Relaxed surfaces of AgCa7W8O32 (P-4)

Miller indices refer to the conventional cell with roughly a = 7.3 Å, c = 11.3 Å. A slab's termination, or an adsorbate's site, needn't be the most stable one. Unless it was free, the lattice is the bulk crystal's, which may come from another functional.

A (001) slab with H added as an adsorbate (AgCa7HO32W8), relaxed in r2SCAN+rVV10+U with the first 16 atoms held:
49
Lattice="7.3611 0 0 0 7.3611 0 0 0 25.4453" pbc="T T F"
O 6.959 1.659 6.149
O 4.084 2.027 6.149
O 3.277 5.339 6.148
O 0.402 5.707 6.15
Ca 1.841 1.841 7.146
Ca 5.519 5.521 7.145
W 5.521 1.842 7.151
W 1.84 5.521 7.152
O 5.262 0.279 8.048
O 1.579 3.96 8.048
O 5.78 3.402 8.051
O 2.098 7.083 8.051
O 0.259 1.496 8.931
O 3.424 2.186 8.928
O 3.934 5.175 8.925
O 7.101 5.866 8.929
Ca 0.009 3.682 9.891
W 3.676 3.683 9.89
W 0.007 7.359 9.887
Ca 3.673 7.359 9.882
O 5.894 0.245 10.878
O 5.151 3.433 10.88
O 2.21 3.964 10.871
O 1.471 7.07 10.865
O 3.331 1.575 11.705
O 0.374 2.114 11.715
O 7.037 5.211 11.75
O 3.993 5.821 11.725
W 5.507 5.513 12.64
Ca 5.524 1.805 12.694
W 1.86 1.863 12.688
Ca 1.824 5.552 12.776
O 1.662 0.394 13.669
O 2.131 3.339 13.686
O 5.249 4.066 13.669
O 5.749 6.941 13.654
O 7.093 2.168 14.437
O 4.028 1.573 14.559
O 0.341 5.116 14.742
O 3.266 5.839 14.73
Ca 3.771 3.721 15.395
W 3.583 0.092 15.514
W 0.016 3.55 15.5
Ag 7.227 7.325 15.635
O 2.186 0.565 16.526
O 1.531 3.1 16.549
O 5.93 3.699 16.474
O 4.953 7.193 16.566
H 1.719 2.107 16.672

A (001) slab with H added as an adsorbate (AgCa7HO32W8), relaxed in r2SCAN+rVV10+U with the first 16 atoms held:
49
Lattice="7.3611 0 0 0 7.3611 0 0 0 25.4453" pbc="T T F"
O 6.959 1.659 6.149
O 4.084 2.027 6.149
O 3.277 5.339 6.148
O 0.402 5.707 6.15
Ca 1.841 1.841 7.146
Ca 5.519 5.521 7.145
W 5.521 1.842 7.151
W 1.84 5.521 7.152
O 5.262 0.279 8.048
O 1.579 3.96 8.048
O 5.78 3.402 8.051
O 2.098 7.083 8.051
O 0.259 1.496 8.931
O 3.424 2.186 8.928
O 3.934 5.175 8.925
O 7.101 5.866 8.929
Ca 3.678 0.008 9.883
Ca 0.008 3.673 9.887
W 3.681 3.682 9.891
W 0.005 7.359 9.89
O 2.192 3.956 10.837
O 1.48 7.055 10.845
O 5.9 0.241 10.902
O 5.166 3.429 10.877
O 3.347 1.58 11.715
O 0.412 2.086 11.716
O 3.973 5.749 11.674
O 7.01 5.242 11.751
W 5.461 5.475 12.633
Ca 5.589 1.84 12.716
W 1.891 1.863 12.723
Ca 1.805 5.521 12.661
O 2.261 3.353 13.647
O 5.189 4.052 13.65
O 1.849 0.358 13.692
O 5.433 6.899 13.723
O 7.297 2.212 14.38
O 4.261 1.648 14.631
O 0.354 5.257 14.554
O 3.192 5.703 14.877
H 2.252 5.697 15.157
W 0.116 3.684 15.431
W 3.974 0.078 15.466
Ag 0.188 0.115 15.607
Ca 3.793 3.576 15.61
O 1.557 3.519 16.438
O 6.01 3.777 16.406
O 2.653 0.444 16.53
O 5.349 7.148 16.489

A (001) slab with H added as an adsorbate (AgCa7HO32W8), relaxed in r2SCAN+rVV10+U with the first 16 atoms held:
49
Lattice="7.3611 0 0 0 7.3611 0 0 0 25.4453" pbc="T T F"
O 6.959 1.659 6.149
O 4.084 2.027 6.149
O 3.277 5.339 6.148
O 0.402 5.707 6.15
Ca 1.841 1.841 7.146
Ca 5.519 5.521 7.145
W 5.521 1.842 7.151
W 1.84 5.521 7.152
O 5.262 0.279 8.048
O 1.579 3.96 8.048
O 5.78 3.402 8.051
O 2.098 7.083 8.051
O 0.259 1.496 8.931
O 3.424 2.186 8.928
O 3.934 5.175 8.925
O 7.101 5.866 8.929
Ca 0.013 3.683 9.885
W 3.68 3.681 9.889
W 0.008 7.359 9.891
Ca 3.676 7.358 9.88
O 5.898 0.241 10.893
O 5.165 3.428 10.867
O 2.207 3.966 10.858
O 1.473 7.049 10.859
O 3.339 1.571 11.695
O 0.396 2.092 11.683
O 3.996 5.783 11.708
O 7.011 5.243 11.781
W 1.869 1.843 12.685
Ca 5.56 1.828 12.674
W 5.475 5.486 12.668
Ca 1.827 5.51 12.773
O 5.193 4.022 13.63
O 1.777 0.352 13.663
O 2.216 3.315 13.651
O 5.537 6.927 13.748
O 7.221 2.116 14.343
O 4.152 1.582 14.588
O 0.326 5.096 14.624
O 3.315 5.775 14.765
W 3.886 0.003 15.407
W 0.132 3.51 15.452
Ca 3.797 3.663 15.483
Ag 0.06 7.291 15.47
O 1.602 3.135 16.425
O 6.028 3.604 16.428
O 2.453 0.486 16.533
O 5.2 7.075 16.496
H 2.145 1.422 16.626

A (001) slab with H added as an adsorbate (AgCa7HO32W8), relaxed in r2SCAN+rVV10+U with the first 16 atoms held:
49
Lattice="7.3611 0 0 0 7.3611 0 0 0 25.4453" pbc="T T F"
O 6.959 1.659 6.149
O 4.084 2.027 6.149
O 3.277 5.339 6.148
O 0.402 5.707 6.15
Ca 1.841 1.841 7.146
Ca 5.519 5.521 7.145
W 5.521 1.842 7.151
W 1.84 5.521 7.152
O 5.262 0.279 8.048
O 1.579 3.96 8.048
O 5.78 3.402 8.051
O 2.098 7.083 8.051
O 0.259 1.496 8.931
O 3.424 2.186 8.928
O 3.934 5.175 8.925
O 7.101 5.866 8.929
Ca 3.678 0 9.887
W 7.358 0.001 9.89
W 3.677 3.681 9.888
Ca 7.354 3.68 9.883
O 5.89 0.299 10.864
O 5.149 3.386 10.863
O 2.195 3.964 10.851
O 1.462 7.079 10.881
O 3.312 1.581 11.735
O 0.392 2.096 11.744
O 6.972 5.251 11.719
O 4.031 5.784 11.712
Ca 5.544 1.826 12.736
W 1.863 1.874 12.733
Ca 1.806 5.522 12.689
W 5.494 5.496 12.705
O 2.206 3.372 13.623
O 5.196 4.004 13.652
O 5.606 6.985 13.691
O 1.875 0.362 13.763
O 7.265 2.155 14.419
O 0.191 5.19 14.445
O 3.269 5.753 14.591
O 4.024 1.594 14.666
W 3.403 0.03 15.328
W 0.044 3.673 15.415
Ca 3.726 3.706 15.483
Ag 7.233 7.347 15.489
O 1.507 3.574 16.404
O 5.949 3.773 16.42
O 2.134 0.278 16.473
O 4.869 7.028 16.521
H 4.741 6.988 17.472
